Relaxed structures: Pnnm FeAs2(010) on Pnma GeS(100)

6 cells of FeAs2(010) on 6 of GeS(100), with [001] along [001]; the film is strained by +3.1% and +2.6% in the plane and −0.7% along its normal. The learned potential PET-MAD placed the film on the substrate, for up to three pairs of terminations. DFT then relaxed up to 6 Å on each side of the interface, with the rest of the substrate held and the rest of the film rigid, and the same atoms of each slab alone.

The interface (96 As, 48 Fe, 60 Ge and 60 S atoms), relaxed in r2SCAN+rVV10:
264
Lattice="0 8.8186 0 -10.8062 0 0 0 0 64" pbc="T T F"
Ge -8.105 2.646 7.675
Ge -4.503 2.646 7.675
Ge -0.901 2.646 7.675
Ge -8.105 7.055 7.675
Ge -4.503 7.055 7.675
Ge -0.901 7.055 7.675
S -9.903 4.247 7.985
S -6.301 4.247 7.985
S -2.699 4.247 7.985
S -9.903 8.656 7.985
S -6.301 8.656 7.985
S -2.699 8.656 7.985
S -8.101 2.056 10.017
S -4.499 2.056 10.017
S -0.897 2.056 10.017
S -8.101 6.465 10.017
S -4.499 6.465 10.017
S -0.897 6.465 10.017
Ge -9.902 0.457 10.318
Ge -6.3 0.457 10.318
Ge -2.698 0.457 10.318
Ge -9.902 4.867 10.318
Ge -6.3 4.867 10.318
Ge -2.698 4.867 10.318
Ge -8.105 3.83 13.04
Ge -4.503 3.83 13.04
Ge -0.9 3.83 13.04
Ge -8.105 8.239 13.04
Ge -4.503 8.239 13.04
Ge -0.9 8.239 13.04
S -9.906 2.235 13.335
S -6.304 2.235 13.335
S -2.702 2.235 13.335
S -9.906 6.644 13.335
S -6.304 6.644 13.335
S -2.702 6.644 13.335
S -8.105 0.03 15.405
S -4.503 0.03 15.405
S -0.9 0.03 15.405
S -8.105 4.44 15.405
S -4.503 4.44 15.405
S -0.9 4.44 15.405
Ge -9.906 1.626 15.7
Ge -6.304 1.626 15.7
Ge -2.702 1.626 15.7
Ge -9.906 6.035 15.7
Ge -6.304 6.035 15.7
Ge -2.702 6.035 15.7
Ge -8.105 2.784 18.299
Ge -4.503 2.784 18.299
Ge -0.9 2.784 18.299
Ge -8.105 7.193 18.299
Ge -4.503 7.193 18.299
Ge -0.9 7.193 18.299
S -9.906 4.379 18.594
S -6.304 4.379 18.594
S -2.702 4.379 18.594
S -9.906 8.788 18.594
S -6.304 8.788 18.594
S -2.702 8.788 18.594
S -8.105 2.174 20.664
S -4.503 2.174 20.664
S -0.9 2.174 20.664
S -8.105 6.584 20.664
S -4.503 6.584 20.664
S -0.9 6.584 20.664
Ge -9.906 0.579 20.959
Ge -6.304 0.579 20.959
Ge -2.702 0.579 20.959
Ge -9.906 4.988 20.959
Ge -6.304 4.988 20.959
Ge -2.702 4.988 20.959
Ge -8.105 3.83 23.558
Ge -4.503 3.83 23.558
Ge -0.9 3.83 23.558
Ge -8.105 8.239 23.558
Ge -4.503 8.239 23.558
Ge -0.9 8.239 23.558
S -9.906 2.235 23.854
S -6.304 2.235 23.854
S -2.702 2.235 23.854
S -9.906 6.644 23.854
S -6.304 6.644 23.854
S -2.702 6.644 23.854
S -8.105 0.03 25.923
S -4.503 0.03 25.923
S -0.9 0.03 25.923
S -8.105 4.44 25.923
S -4.503 4.44 25.923
S -0.9 4.44 25.923
Ge -9.906 1.626 26.219
Ge -6.304 1.626 26.219
Ge -2.702 1.626 26.219
Ge -9.906 6.035 26.219
Ge -6.304 6.035 26.219
Ge -2.702 6.035 26.219
Ge -8.098 2.748 28.845
Ge -8.101 7.136 28.768
Ge -4.49 7.131 28.82
Ge -0.908 7.144 28.834
Ge -4.461 2.737 28.919
Ge -0.932 2.728 28.964
S -2.708 8.742 29.032
S -9.899 8.731 29.081
S -6.299 8.717 29.129
S -9.92 4.32 29.202
S -6.281 4.321 29.241
S -2.694 4.323 29.229
S -8.097 2.065 31.148
S -8.103 6.551 31.131
S -4.521 6.624 31.223
S -0.871 6.671 31.25
S -4.504 2.065 31.268
S -0.891 2.089 31.343
Ge -9.881 0.462 31.462
Ge -6.32 0.459 31.5
Ge -2.691 0.476 31.459
Ge -9.924 5.008 31.523
Ge -6.297 4.994 31.56
Ge -2.677 5.126 31.677
As -8.434 0.327 34.212
As -8.439 3.29 34.209
As -3.068 3.258 34.206
As -3.033 6.212 34.242
As -3.06 0.361 34.284
As -8.442 6.207 34.275
Fe -10.027 1.809 35.142
Fe -4.63 4.732 35.144
Fe -4.639 7.702 35.146
Fe -4.66 1.8 35.172
Fe -10.042 4.742 35.161
Fe -10.037 7.678 35.156
As -6.424 0.337 35.798
As -0.977 0.339 35.793
As -6.427 3.271 35.79
As -1.014 3.276 35.773
As -6.395 6.21 35.8
As -1.011 6.202 35.789
As -9.096 1.802 37.194
As -3.706 1.804 37.209
As -9.105 4.737 37.206
As -3.698 4.737 37.196
As -9.1 7.679 37.205
As -3.702 7.679 37.201
Fe -7.384 0.328 37.969
Fe -1.981 0.333 37.961
Fe -7.383 3.274 37.974
Fe -1.98 3.265 37.964
Fe -7.379 6.207 37.972
Fe -1.984 6.212 37.963
As -5.675 1.799 38.788
As -0.267 1.801 38.779
As -5.67 4.736 38.783
As -0.271 4.737 38.783
As -5.673 7.678 38.784
As -0.271 7.676 38.782
As -8.353 0.333 40.123
As -2.95 0.333 40.123
As -8.353 3.272 40.123
As -2.95 3.272 40.123
As -8.353 6.212 40.123
As -2.95 6.212 40.123
Fe -10.076 1.796 40.927
Fe -4.673 1.796 40.927
Fe -10.076 4.736 40.927
Fe -4.673 4.736 40.927
Fe -10.076 7.675 40.927
Fe -4.673 7.675 40.927
As -6.396 0.329 41.731
As -0.992 0.329 41.731
As -6.396 3.269 41.731
As -0.992 3.269 41.731
As -6.396 6.208 41.731
As -0.992 6.208 41.731
As -9.095 1.8 43.077
As -3.692 1.8 43.077
As -9.095 4.739 43.077
As -3.692 4.739 43.077
As -9.095 7.679 43.077
As -3.692 7.679 43.077
Fe -7.374 0.327 43.882
Fe -1.971 0.327 43.882
Fe -7.374 3.266 43.882
Fe -1.971 3.266 43.882
Fe -7.374 6.206 43.882
Fe -1.971 6.206 43.882
As -5.648 1.799 44.685
As -0.245 1.799 44.685
As -5.648 4.738 44.685
As -0.245 4.738 44.685
As -5.648 7.678 44.685
As -0.245 7.678 44.685
As -8.353 0.333 46.033
As -2.95 0.333 46.033
As -8.353 3.272 46.033
As -2.95 3.272 46.033
As -8.353 6.212 46.033
As -2.95 6.212 46.033
Fe -10.076 1.796 46.837
Fe -4.673 1.796 46.837
Fe -10.076 4.736 46.837
Fe -4.673 4.736 46.837
Fe -10.076 7.675 46.837
Fe -4.673 7.675 46.837
As -6.396 0.329 47.64
As -0.992 0.329 47.64
As -6.396 3.269 47.64
As -0.992 3.269 47.64
As -6.396 6.208 47.64
As -0.992 6.208 47.64
As -9.095 1.8 48.986
As -3.692 1.8 48.986
As -9.095 4.739 48.986
As -3.692 4.739 48.986
As -9.095 7.679 48.986
As -3.692 7.679 48.986
Fe -7.374 0.327 49.791
Fe -1.971 0.327 49.791
Fe -7.374 3.266 49.791
Fe -1.971 3.266 49.791
Fe -7.374 6.206 49.791
Fe -1.971 6.206 49.791
As -5.648 1.799 50.594
As -0.245 1.799 50.594
As -5.648 4.738 50.594
As -0.245 4.738 50.594
As -5.648 7.678 50.594
As -0.245 7.678 50.594
As -8.379 0.328 51.92
As -2.976 0.328 51.92
As -8.379 3.267 51.92
As -2.976 3.267 51.92
As -8.379 6.207 51.92
As -2.976 6.207 51.92
Fe -10.077 1.799 52.728
Fe -4.674 1.799 52.728
Fe -10.077 4.738 52.728
Fe -4.674 4.738 52.728
Fe -10.077 7.678 52.728
Fe -4.674 7.678 52.728
As -6.394 0.328 53.486
As -0.991 0.328 53.486
As -6.394 3.268 53.486
As -0.991 3.268 53.486
As -6.394 6.207 53.486
As -0.991 6.207 53.486
As -9.069 1.799 54.886
As -3.666 1.799 54.886
As -9.069 4.739 54.886
As -3.666 4.739 54.886
As -9.069 7.678 54.886
As -3.666 7.678 54.886
Fe -7.307 0.326 55.555
Fe -1.904 0.326 55.555
Fe -7.307 3.265 55.555
Fe -1.904 3.265 55.555
Fe -7.307 6.205 55.555
Fe -1.904 6.205 55.555
As -5.7 1.802 56.421
As -0.297 1.802 56.421
As -5.7 4.741 56.421
As -0.297 4.741 56.421
As -5.7 7.681 56.421
As -0.297 7.681 56.421

The strained slab of Pnnm FeAs2(010) alone (96 As and 48 Fe atoms), relaxed in r2SCAN+rVV10:
144
Lattice="0 8.8186 0 -10.8062 0 0 0 0 35.84" pbc="T T F"
As -8.465 0.288 6.757
As -3.062 0.287 6.757
As -8.465 3.228 6.757
As -3.062 3.227 6.757
As -8.465 6.167 6.757
As -3.062 6.166 6.757
Fe -10.053 1.758 7.722
Fe -4.65 1.757 7.722
Fe -10.053 4.697 7.722
Fe -4.65 4.696 7.722
Fe -10.053 7.637 7.722
Fe -4.65 7.636 7.722
As -6.452 0.287 8.335
As -1.049 0.288 8.335
As -6.452 3.227 8.335
As -1.049 3.228 8.335
As -6.452 6.166 8.335
As -1.049 6.167 8.335
As -9.117 1.758 9.759
As -3.714 1.757 9.759
As -9.117 4.697 9.759
As -3.714 4.696 9.759
As -9.117 7.637 9.759
As -3.714 7.636 9.759
Fe -7.401 0.288 10.533
Fe -1.998 0.287 10.533
Fe -7.401 3.228 10.533
Fe -1.998 3.227 10.533
Fe -7.401 6.167 10.533
Fe -1.998 6.166 10.533
As -5.688 1.757 11.34
As -0.285 1.756 11.34
As -5.688 4.697 11.341
As -0.285 4.696 11.34
As -5.688 7.636 11.341
As -0.285 7.635 11.341
As -8.369 0.291 12.685
As -2.966 0.291 12.685
As -8.369 3.231 12.685
As -2.966 3.231 12.685
As -8.369 6.17 12.685
As -2.966 6.17 12.685
Fe -10.092 1.754 13.489
Fe -4.689 1.754 13.489
Fe -10.092 4.694 13.489
Fe -4.689 4.694 13.489
Fe -10.092 7.633 13.489
Fe -4.689 7.633 13.489
As -6.412 0.287 14.292
As -1.008 0.287 14.292
As -6.412 3.227 14.292
As -1.008 3.227 14.292
As -6.412 6.166 14.292
As -1.008 6.166 14.292
As -9.111 1.758 15.638
As -3.708 1.758 15.638
As -9.111 4.697 15.638
As -3.708 4.697 15.638
As -9.111 7.637 15.638
As -3.708 7.637 15.638
Fe -7.39 0.285 16.443
Fe -1.987 0.285 16.443
Fe -7.39 3.224 16.443
Fe -1.987 3.224 16.443
Fe -7.39 6.164 16.443
Fe -1.987 6.164 16.443
As -5.664 1.757 17.246
As -0.261 1.757 17.246
As -5.664 4.696 17.246
As -0.261 4.696 17.246
As -5.664 7.636 17.246
As -0.261 7.636 17.246
As -8.369 0.291 18.595
As -2.966 0.291 18.595
As -8.369 3.231 18.595
As -2.966 3.231 18.595
As -8.369 6.17 18.595
As -2.966 6.17 18.595
Fe -10.092 1.754 19.398
Fe -4.689 1.754 19.398
Fe -10.092 4.694 19.398
Fe -4.689 4.694 19.398
Fe -10.092 7.633 19.398
Fe -4.689 7.633 19.398
As -6.412 0.287 20.202
As -1.008 0.287 20.202
As -6.412 3.227 20.202
As -1.008 3.227 20.202
As -6.412 6.166 20.202
As -1.008 6.166 20.202
As -9.111 1.758 21.548
As -3.708 1.758 21.548
As -9.111 4.697 21.548
As -3.708 4.697 21.548
As -9.111 7.637 21.548
As -3.708 7.637 21.548
Fe -7.39 0.285 22.353
Fe -1.987 0.285 22.353
Fe -7.39 3.224 22.353
Fe -1.987 3.224 22.353
Fe -7.39 6.164 22.353
Fe -1.987 6.164 22.353
As -5.664 1.757 23.156
As -0.261 1.757 23.156
As -5.664 4.696 23.156
As -0.261 4.696 23.156
As -5.664 7.636 23.156
As -0.261 7.636 23.156
As -8.395 0.286 24.481
As -2.992 0.286 24.481
As -8.395 3.225 24.481
As -2.992 3.225 24.481
As -8.395 6.165 24.481
As -2.992 6.165 24.481
Fe -10.093 1.757 25.29
Fe -4.69 1.757 25.29
Fe -10.093 4.696 25.29
Fe -4.69 4.696 25.29
Fe -10.093 7.636 25.29
Fe -4.69 7.636 25.29
As -6.41 0.286 26.048
As -1.007 0.286 26.048
As -6.41 3.226 26.048
As -1.007 3.226 26.048
As -6.41 6.165 26.048
As -1.007 6.165 26.048
As -9.086 1.757 27.448
As -3.683 1.757 27.448
As -9.086 4.697 27.448
As -3.683 4.697 27.448
As -9.086 7.637 27.448
As -3.683 7.637 27.448
Fe -7.323 0.284 28.116
Fe -1.92 0.284 28.116
Fe -7.323 3.224 28.116
Fe -1.92 3.224 28.116
Fe -7.323 6.163 28.116
Fe -1.92 6.163 28.116
As -5.716 1.76 28.983
As -0.313 1.76 28.983
As -5.716 4.699 28.983
As -0.313 4.699 28.983
As -5.716 7.639 28.983
As -0.313 7.639 28.983
